Relaxed structures: Cmcm TiSi2(010) on P213 RuGe(100)

2 cells of TiSi2(010) on 1 of RuGe(100), with [101] along [010]; the film is strained by −2.8% and −3.9% in the plane and +1.9% along its normal. The learned potential PET-MAD placed the film on the substrate, for up to three pairs of terminations. DFT then relaxed up to 6 Å on each side of the interface, with the rest of the substrate held and the rest of the film rigid, and the same atoms of each slab alone.

The interface (20 Ge, 20 Ru, 16 Si and 8 Ti atoms), relaxed in r2SCAN+rVV10:
64
Lattice="4.8428 0 0 0 4.8428 0 0 0 50.4" pbc="T T F"
Ge 0.853 3.149 7.113
Ru 1.576 0.739 7.212
Ge 3.991 0.745 7.838
Ru 3.17 3.103 8.096
Ru 0.627 4.194 9.417
Ge 1.654 1.68 9.502
Ge 3.212 4.062 10.365
Ru 4.229 1.804 10.525
Ru 1.807 0.633 11.755
Ge 0.792 3.213 11.939
Ge 4.051 0.792 12.777
Ru 3.042 3.042 12.948
Ru 0.621 4.222 14.19
Ge 1.629 1.629 14.361
Ge 3.213 4.051 15.198
Ru 4.222 1.8 15.369
Ru 1.8 0.621 16.611
Ge 0.792 3.213 16.782
Ge 4.051 0.792 17.62
Ru 3.042 3.042 17.791
Ru 0.621 4.222 19.033
Ge 1.629 1.629 19.204
Ge 3.213 4.051 20.041
Ru 4.222 1.8 20.212
Ru 1.8 0.621 21.454
Ge 0.792 3.213 21.625
Ge 4.051 0.792 22.463
Ru 3.042 3.042 22.634
Ru 0.621 4.222 23.875
Ge 1.629 1.629 24.047
Ge 3.211 4.04 24.884
Ru 4.223 1.789 25.039
Ru 1.804 0.6 26.282
Ge 0.772 3.183 26.478
Ge 4.079 0.761 27.297
Ru 3.025 3.006 27.414
Ru 0.673 4.208 28.712
Ge 1.68 1.624 29.008
Ge 3.079 4.189 29.575
Ru 4.17 1.835 29.894
Ti 1.934 2.312 31.638
Ti 4.508 4.554 31.674
Si 4.377 2.137 32.231
Si 2.059 4.688 32.233
Si 0.786 0.994 33.839
Si 3.221 3.402 33.817
Ti 3.222 0.992 34.515
Ti 0.795 3.406 34.519
Si 2.002 2.194 36.52
Si 4.424 2.192 36.531
Si 2.003 4.614 36.524
Si 4.426 4.613 36.52
Ti 0.793 0.981 38.54
Ti 3.215 3.402 38.54
Si 3.215 0.98 39.199
Si 0.794 3.402 39.199
Si 2.004 2.191 40.84
Si 4.425 4.613 40.84
Ti 4.426 2.191 41.376
Ti 2.005 4.612 41.376
Si 0.794 0.982 43.436
Si 3.218 0.98 43.44
Si 0.796 3.401 43.44
Si 3.215 3.404 43.436

The strained slab of Cmcm TiSi2(010) alone (16 Si and 8 Ti atoms), relaxed in r2SCAN+rVV10:
24
Lattice="4.8428 0 0 0 4.8428 0 0 0 25.6" pbc="T T F"
Si 1.988 4.486 6.208
Ti 1.987 2.065 6.836
Ti 4.409 4.487 6.836
Si 4.409 2.066 7.46
Si 0.939 0.692 8.752
Si 3.035 3.44 8.751
Ti 3.284 0.941 9.658
Ti 0.69 3.19 9.658
Si 1.987 2.066 11.647
Si 4.409 4.487 11.647
Si 4.409 2.065 11.683
Si 1.987 4.487 11.651
Ti 0.777 0.855 13.685
Ti 3.198 3.276 13.685
Si 3.199 0.854 14.343
Si 0.777 3.275 14.343
Si 1.988 2.065 15.984
Si 4.409 4.486 15.984
Ti 4.41 2.064 16.521
Ti 1.988 4.486 16.521
Si 0.777 0.856 18.581
Si 3.201 0.853 18.584
Si 0.78 3.275 18.584
Si 3.199 3.277 18.581

The interface (20 Ge, 20 Ru, 16 Si and 8 Ti atoms), relaxed in r2SCAN+rVV10:
64
Lattice="4.8428 0 0 0 4.8428 0 0 0 50.4" pbc="T T F"
Ge 0.853 3.149 6.91
Ru 1.576 0.739 7.009
Ge 3.991 0.745 7.635
Ru 3.17 3.103 7.894
Ru 0.627 4.194 9.214
Ge 1.654 1.68 9.3
Ge 3.212 4.062 10.162
Ru 4.229 1.804 10.322
Ru 1.807 0.633 11.553
Ge 0.792 3.213 11.737
Ge 4.051 0.792 12.574
Ru 3.042 3.042 12.745
Ru 0.621 4.222 13.987
Ge 1.629 1.629 14.158
Ge 3.213 4.051 14.996
Ru 4.222 1.8 15.167
Ru 1.8 0.621 16.409
Ge 0.792 3.213 16.58
Ge 4.051 0.792 17.417
Ru 3.042 3.042 17.588
Ru 0.621 4.222 18.83
Ge 1.629 1.629 19.001
Ge 3.213 4.051 19.838
Ru 4.222 1.8 20.009
Ru 1.8 0.621 21.252
Ge 0.792 3.213 21.422
Ge 4.051 0.792 22.26
Ru 3.042 3.042 22.431
Ru 0.621 4.222 23.673
Ge 1.629 1.629 23.844
Ge 3.211 4.055 24.681
Ru 4.225 1.798 24.837
Ru 1.806 0.619 26.081
Ge 0.769 3.202 26.272
Ge 4.077 0.781 27.101
Ru 3.035 3.05 27.197
Ru 0.702 4.226 28.526
Ge 1.683 1.635 28.761
Ge 3.164 4.152 29.443
Ru 4.158 1.862 29.595
Si 0.658 3.312 30.959
Si 3.131 0.801 31.436
Ti 0.683 0.823 32.081
Ti 3.038 3.235 32.082
Si 4.288 4.448 34.046
Si 1.864 2.028 34.053
Si 4.287 2.034 34.052
Si 1.857 4.447 34.071
Ti 3.08 0.814 36.104
Ti 0.651 3.236 36.117
Si 0.655 0.814 36.716
Si 3.076 3.235 36.716
Si 4.287 2.026 38.329
Si 1.866 4.448 38.329
Ti 1.866 2.026 38.93
Ti 4.287 4.447 38.93
Si 0.656 0.819 40.948
Si 3.078 0.817 40.944
Si 0.657 3.239 40.944
Si 3.078 3.24 40.948
Ti 4.284 2.027 42.919
Ti 1.863 4.449 42.919
Si 1.863 2.027 43.589
Si 4.284 4.449 43.589

The strained slab of Cmcm TiSi2(010) alone (16 Si and 8 Ti atoms), relaxed in r2SCAN+rVV10:
24
Lattice="4.8428 0 0 0 4.8428 0 0 0 25.6" pbc="T T F"
Si 3.078 0.785 6.693
Si 0.656 3.206 6.694
Ti 0.656 0.785 7.367
Ti 3.078 3.206 7.367
Si 1.867 1.995 9.347
Si 4.288 1.996 9.347
Si 1.867 4.417 9.347
Si 4.289 4.416 9.347
Ti 3.079 0.784 11.371
Ti 0.658 3.206 11.371
Si 0.658 0.784 12.001
Si 3.079 3.205 12.001
Si 4.29 1.996 13.614
Si 1.869 4.418 13.614
Ti 1.869 1.996 14.215
Ti 4.29 4.417 14.215
Si 0.659 0.789 16.233
Si 3.081 0.787 16.229
Si 0.66 3.208 16.229
Si 3.081 3.21 16.233
Ti 4.287 1.997 18.205
Ti 1.866 4.419 18.205
Si 1.866 1.997 18.874
Si 4.287 4.418 18.874

The interface (20 Ge, 20 Ru, 16 Si and 8 Ti atoms), relaxed in r2SCAN+rVV10:
64
Lattice="4.8428 0 0 0 4.8428 0 0 0 50.4" pbc="T T F"
Ge 0.853 3.149 7.113
Ru 1.576 0.739 7.212
Ge 3.991 0.745 7.838
Ru 3.17 3.103 8.097
Ru 0.627 4.194 9.417
Ge 1.654 1.68 9.502
Ge 3.212 4.062 10.365
Ru 4.229 1.804 10.525
Ru 1.807 0.633 11.756
Ge 0.792 3.213 11.94
Ge 4.051 0.792 12.777
Ru 3.042 3.042 12.948
Ru 0.621 4.222 14.19
Ge 1.629 1.629 14.361
Ge 3.213 4.051 15.198
Ru 4.222 1.8 15.369
Ru 1.8 0.621 16.611
Ge 0.792 3.213 16.782
Ge 4.051 0.792 17.62
Ru 3.042 3.042 17.791
Ru 0.621 4.222 19.033
Ge 1.629 1.629 19.204
Ge 3.213 4.051 20.041
Ru 4.222 1.8 20.212
Ru 1.8 0.621 21.454
Ge 0.792 3.213 21.625
Ge 4.051 0.792 22.463
Ru 3.042 3.042 22.634
Ru 0.621 4.222 23.876
Ge 1.629 1.629 24.047
Ge 3.209 4.047 24.874
Ru 4.226 1.805 25.05
Ru 1.796 0.602 26.294
Ge 0.788 3.197 26.498
Ge 4.079 0.74 27.259
Ru 3.051 2.988 27.463
Ru 0.668 4.242 28.764
Ge 1.614 1.661 28.915
Ge 3.127 4.231 29.581
Ru 4.196 1.85 30.112
Si 0.647 3.211 31.665
Si 0.606 0.722 31.833
Si 2.993 0.671 31.864
Si 3.031 3.134 31.855
Ti 1.77 1.961 33.809
Ti 4.229 4.349 33.817
Si 4.202 1.933 34.419
Si 1.798 4.375 34.478
Si 0.574 0.741 36.063
Si 3.01 3.148 36.061
Ti 3.003 0.735 36.691
Ti 0.582 3.156 36.691
Si 1.793 1.945 38.696
Si 4.215 1.945 38.685
Si 1.794 4.367 38.685
Si 4.215 4.367 38.696
Ti 0.58 0.734 40.65
Ti 3.002 3.155 40.65
Si 3.002 0.733 41.399
Si 0.581 3.155 41.399
Si 1.788 1.944 43.142
Si 4.209 4.365 43.142
Ti 4.211 1.944 43.371
Ti 1.79 4.365 43.371

The strained slab of Cmcm TiSi2(010) alone (16 Si and 8 Ti atoms), relaxed in r2SCAN+rVV10:
24
Lattice="4.8428 0 0 0 4.8428 0 0 0 25.6" pbc="T T F"
Si 0.568 0.675 6.925
Si 2.99 3.096 6.925
Si 2.989 0.675 6.981
Si 0.568 3.097 6.981
Ti 1.778 1.886 9.1
Ti 4.199 4.307 9.1
Si 4.199 1.886 9.551
Si 1.778 4.307 9.55
Si 0.568 0.675 11.219
Si 2.989 3.096 11.218
Ti 2.989 0.675 11.906
Ti 0.568 3.096 11.906
Si 1.779 1.886 13.911
Si 4.201 1.885 13.9
Si 1.779 4.307 13.9
Si 4.2 4.307 13.911
Ti 0.566 0.674 15.865
Ti 2.988 3.095 15.865
Si 2.988 0.673 16.613
Si 0.567 3.095 16.613
Si 1.773 1.884 18.357
Si 4.195 4.305 18.357
Ti 4.197 1.884 18.586
Ti 1.775 4.305 18.586
